Ag4CaP2 (R-3m)

Ag4CaP2 was built from Li4CaSb2 (R-3m; itself a constructed crystal) by replacing Li by Ag, then replacing Sb by P.

r2SCAN: meta-GGA DFT (our DFT code), gave the structure
PBEsol: plane-wave DFT (our DFT code), relaxed for itself
PET-OMat-S: machine-learned potential, relaxed for itself
TM: meta-GGA DFT (VASP), relaxed for itself

Computing times, on virtual CPUs of a shared AMD EPYC server
Method | k-points | One run
r2SCAN (our DFT code) | 10×10×10 | 82 s on 1 CPU
PBEsol (our DFT code) | 10×10×10 | 44 s on 1 CPU
TM (VASP) | 10×10×10 | not given
r2SCAN+D3(BJ) (our DFT code) | 10×10×10 | 41 s on 1 CPU
HSE06 (our DFT code) | 8×8×8 | 50 s on 8 CPUs
HSE12s+SOC (our DFT code) | 8×8×8 | 3.7 min on 16 CPUs
PET-OMat-S | n/a | under 1 s on 1 CPU
One run is the wall time to compute the 7-atom cell from scratch, at fixed geometry with those k-points, plus any analysis of its bands, orbitals and charges, which differs between methods.

A machine-learned potential finds that this structure, once disturbed, distorts and gains at least 9 meV per atom. The formation energy's elemental references include orthorhombic P. TM is Tao and Mo's meta-GGA, which comes from an expansion of the density matrix. The density of states is a broadened average over interpolated bands, and can be 20% or more from the value at the Fermi level itself.

The crystal is trigonal (R-3m). Its primitive cell in extended XYZ format, in Å:
7
Lattice="-4.4374 0 0 2.2187 -3.8429 0 2.2187 1.281 7.7231" pbc="T T T"
Ag 0 0 3.375
Ag 0 -2.562 4.348
Ag -2.219 -1.281 2.07
Ag 2.219 -1.281 5.653
Ca 0 0 0
P 0 0 6.002
P 0 -2.562 1.721

Property | r2SCAN | PBEsol | PET-OMat-S | TM
Formation energy (eV/atom) | −0.312 | −0.286 | −0.263 | −0.263
Volume per atom (Å³) | 18.81 | 18.04 | 19.06 | 18.13
Bulk modulus (GPa) | n/a | 82 | 69 | n/a
Density of states at E_F (states/eV per atom) | 0.07 | 0.11 | n/a | 0.11
Shear modulus (GPa) | n/a | 25 | 21 | n/a
Debye temperature from elasticity (K) | n/a | 241 | 221 | n/a
Highest phonon at Γ (cm⁻¹) | 223 | 224 | 210 | n/a

It has no band gap in r2SCAN. It has none in HSE06 either.

At 0 K, r2SCAN finds no imaginary vibration at the zone centre, though PET-OMat-S finds it unstable, with imaginary vibration in a supercell of 28 atoms (down to 38i cm⁻¹).